Relaxed crystal structures

TlAs4O6(N3) (P6/mmm), relaxed in r2SCAN+rVV10:
{"group": "P6/mmm", "cell": {"a": 5.234, "c": 9.496}, "sites": [["Tl", "1a", 0, 0, 0], ["As", "4h", "1/3", "2/3", 0.2766], ["O", "6i", 0.5, 0, 0.1745], ["N", "1b", 0, 0, 0.5], ["N", "2e", 0, 0, 0.3759]]}

La5As2O10(N3) (C2/m), relaxed in r2SCAN+rVV10:
{"group": "C2/m", "cell": {"a": 12.451, "b": 5.734, "c": 9.679, "beta": 116.33}, "sites": [["La", "2a", 0, 0, 0], ["La", "4i", 0.7481, 0, 0.1261], ["La", "4i", 0.5013, 0, 0.2849], ["As", "4i", 0.2169, 0, 0.3817], ["O", "8j", 0.8815, 0.2588, 0.0786], ["O", "8j", 0.1492, 0.2313, 0.2458], ["O", "4i", 0.3656, 0, 0.4038], ["N", "2c", 0, 0, 0.5], ["N", "4i", 0.9713, 0, 0.3674]]}

Y5As2O10(N3) (C2/m), relaxed in r2SCAN+rVV10:
{"group": "C2/m", "cell": {"a": 11.584, "b": 5.497, "c": 9.109, "beta": 113.93}, "sites": [["Y", "2a", 0, 0, 0], ["Y", "4i", 0.7436, 0, 0.1174], ["Y", "4i", 0.4958, 0, 0.2792], ["As", "4i", 0.2129, 0, 0.3879], ["O", "8j", 0.8814, 0.2581, 0.0795], ["O", "8j", 0.1476, 0.2383, 0.2422], ["O", "4i", 0.3737, 0, 0.4235], ["N", "2c", 0, 0, 0.5], ["N", "4i", 0.9512, 0, 0.3603]]}

La2AsO4(N3) (C2/m), relaxed in r2SCAN+rVV10:
{"group": "C2/m", "cell": {"a": 13.008, "b": 5.513, "c": 10.993, "beta": 120.97}, "sites": [["La", "4i", 0.1304, 0, 0.1894], ["La", "4i", 0.3883, 0, 0.0683], ["As", "4i", 0.8541, 0, 0.2642], ["O", "4g", 0, 0.2537, 0], ["O", "8j", 0.2637, 0.2605, 0.1451], ["O", "4i", -0.0371, 0, 0.217], ["N", "4i", 0.6166, 0, 0.2926], ["N", "4i", 0.6574, 0, 0.4171], ["N", "4i", 0.6982, 0, 0.5387]]}

La2AsO4(N3) (P-1), relaxed in r2SCAN+rVV10:
{"group": "P-1", "cell": {"a": 7.006, "b": 5.57, "c": 10.915, "alpha": 88.97, "beta": 117.34, "gamma": 67.07}, "sites": [["La", "2i", 0.2605, 0.8756, 0.1895], ["La", "2i", 0.7771, 0.5953, 0.0704], ["As", "2i", 0.7098, 0.1625, 0.2664], ["O", "2i", 0.0133, 0.2448, -0.0035], ["O", "2i", 0.5566, -0.0073, 0.1518], ["O", "2i", 0.5083, 0.4895, 0.1419], ["O", "2i", 0.9317, 0.112, 0.223], ["N", "2i", 0.2253, 0.4353, 0.2958], ["N", "2i", 0.3087, 0.3625, 0.4196], ["N", "2i", 0.3916, 0.2894, 0.5407]]}

La3AsO4(AsO4)(N3) (P1), relaxed in r2SCAN+rVV10:
{"group": "P1", "cell": {"a": 7.439, "b": 6.945, "c": 6.735, "alpha": 67.64, "beta": 119.62, "gamma": 129.58}, "sites": [["La", "1a", 0.31, 0.005, 0.982], ["La", "1a", 0.0568, 0.3488, 0.3536], ["La", "1a", 0.652, 0.7138, 0.1251], ["As", "1a", 1.0342, 0.337, 0.8298], ["As", "1a", 0.3389, 1.0089, 0.4847], ["O", "1a", 0.9895, 0.0653, 1.0141], ["O", "1a", 0.5056, 0.2475, 0.3187], ["O", "1a", 0.669, 0.0262, 0.2057], ["O", "1a", 1.2164, 0.5526, 0.0434], ["O", "1a", 0.1575, 0.7585, 0.3322], ["O", "1a", 0.132, 1.0197, 0.5191], ["O", "1a", 0.5025, 0.9679, 0.7584], ["O", "1a", 0.2866, 0.3949, 0.7918], ["N", "1a", 0.5865, 0.5883, 0.5273], ["N", "1a", 0.6853, 0.5662, 0.7241], ["N", "1a", 0.7806, 0.5436, 0.9257]]}

Ac2AsO4(N3) (P-1), relaxed in r2SCAN+rVV10:
{"group": "P-1", "cell": {"a": 7.286, "b": 5.645, "c": 11.298, "alpha": 89.7, "beta": 117.87, "gamma": 67.46}, "sites": [["Ac", "2i", 0.2581, 0.8752, 0.1914], ["Ac", "2i", 0.778, 0.6036, 0.0723], ["As", "2i", 0.6989, 0.1601, 0.257], ["O", "2i", 0.0042, 0.2507, -0.0022], ["O", "2i", 0.5336, 0.0021, 0.1469], ["O", "2i", 0.5138, 0.483, 0.1433], ["O", "2i", 0.9053, 0.0826, 0.207], ["N", "2i", 0.2321, 0.4, 0.2947], ["N", "2i", 0.3181, 0.347, 0.416], ["N", "2i", 0.4038, 0.2941, 0.5344]]}

Y2AsO4(N3) (P-1), relaxed in r2SCAN+rVV10:
{"group": "P-1", "cell": {"a": 6.505, "b": 5.407, "c": 10.372, "alpha": 87.47, "beta": 116.48, "gamma": 66.91}, "sites": [["Y", "2i", 0.2642, 0.8606, 0.1818], ["Y", "2i", 0.7868, 0.576, 0.0753], ["As", "2i", 0.7304, 0.1407, 0.277], ["O", "2i", 0.0269, 0.2382, -0.0013], ["O", "2i", 0.5866, -0.0426, 0.1581], ["O", "2i", 0.5051, 0.4779, 0.1387], ["O", "2i", 0.9692, 0.1243, 0.2371], ["N", "2i", 0.2013, 0.4929, 0.3025], ["N", "2i", 0.2973, 0.3893, 0.4308], ["N", "2i", 0.391, 0.286, 0.5562]]}

Lu2AsO4(N3) (P-1), relaxed in r2SCAN+rVV10:
{"group": "P-1", "cell": {"a": 6.303, "b": 5.335, "c": 10.247, "alpha": 87.03, "beta": 116.06, "gamma": 67.2}, "sites": [["Lu", "2i", 0.2704, 0.8436, 0.1783], ["Lu", "2i", 0.8081, 0.5458, 0.0876], ["As", "2i", 0.7365, 0.1153, 0.2799], ["O", "2i", 0.0415, 0.2303, 0.002], ["O", "2i", 0.6143, -0.0958, 0.1714], ["O", "2i", 0.5026, 0.4508, 0.134], ["O", "2i", 0.9851, 0.105, 0.2416], ["N", "2i", 0.2154, 0.4774, 0.3019], ["N", "2i", 0.3086, 0.3829, 0.4323], ["N", "2i", 0.3998, 0.2893, 0.5595]]}

Y2AsO4(N3) (C2), relaxed in r2SCAN+rVV10:
{"group": "C2", "cell": {"a": 11.996, "b": 5.407, "c": 10.356, "beta": 120.84}, "sites": [["Y", "4c", 0.1319, 0, 0.1836], ["Y", "4c", 0.3865, 0.9897, 0.0647], ["As", "4c", 0.366, 0.5224, 0.2804], ["O", "2a", 0, 0.2559, 0], ["O", "2a", 0, 0.7527, 0], ["O", "4c", 0.2815, 0.266, 0.1515], ["O", "4c", 0.2603, 0.7446, 0.142], ["O", "4c", 0.4888, 0.5972, 0.2463], ["N", "4c", 0.0995, 0.5934, 0.2958], ["N", "4c", 0.1456, 0.5581, 0.4259], ["N", "4c", 0.1911, 0.5243, 0.5534]]}

Y2AsO4(N3) (P-1), relaxed in r2SCAN+rVV10:
{"group": "P-1", "cell": {"a": 6.505, "b": 5.408, "c": 9.295, "alpha": 104.95, "beta": 91.47, "gamma": 66.91}, "sites": [["Y", "2i", 0.0822, 1.0426, 0.1818], ["Y", "2i", 0.7115, 0.6514, 0.0752], ["As", "2i", 0.4532, 0.4179, 0.277], ["O", "2i", 0.0281, 0.2369, -0.0013], ["O", "2i", 0.4284, 0.1159, 0.158], ["O", "2i", 0.3664, 0.6168, 0.1387], ["O", "2i", 0.7319, 0.3619, 0.2372], ["N", "2i", 0.8984, 0.7957, 0.3024], ["N", "2i", 0.8664, 0.8201, 0.4307], ["N", "2i", 0.835, 0.842, 0.5561]]}

Y2AsO4(N3) (P-1), relaxed in r2SCAN+rVV10:
{"group": "P-1", "cell": {"a": 7.13, "b": 5.723, "c": 7.911, "alpha": 86.8, "beta": 112.07, "gamma": 74.74}, "sites": [["Y", "2i", 0.247, 0.9088, 0.2136], ["Y", "2i", 0.2006, 0.4485, 0.927], ["As", "2i", 0.6292, 0.265, 0.279], ["O", "2i", -0.0094, 0.2511, -0.026], ["O", "2i", 0.4325, 0.1319, 0.1524], ["O", "2i", 0.458, 0.5762, 0.1565], ["O", "2i", 0.6319, 0.2376, 0.4949], ["N", "2i", 0.1254, 0.2789, 0.3433], ["N", "2i", 0.1433, 0.2739, 0.4973], ["N", "2i", 0.159, 0.2626, 0.649]]}
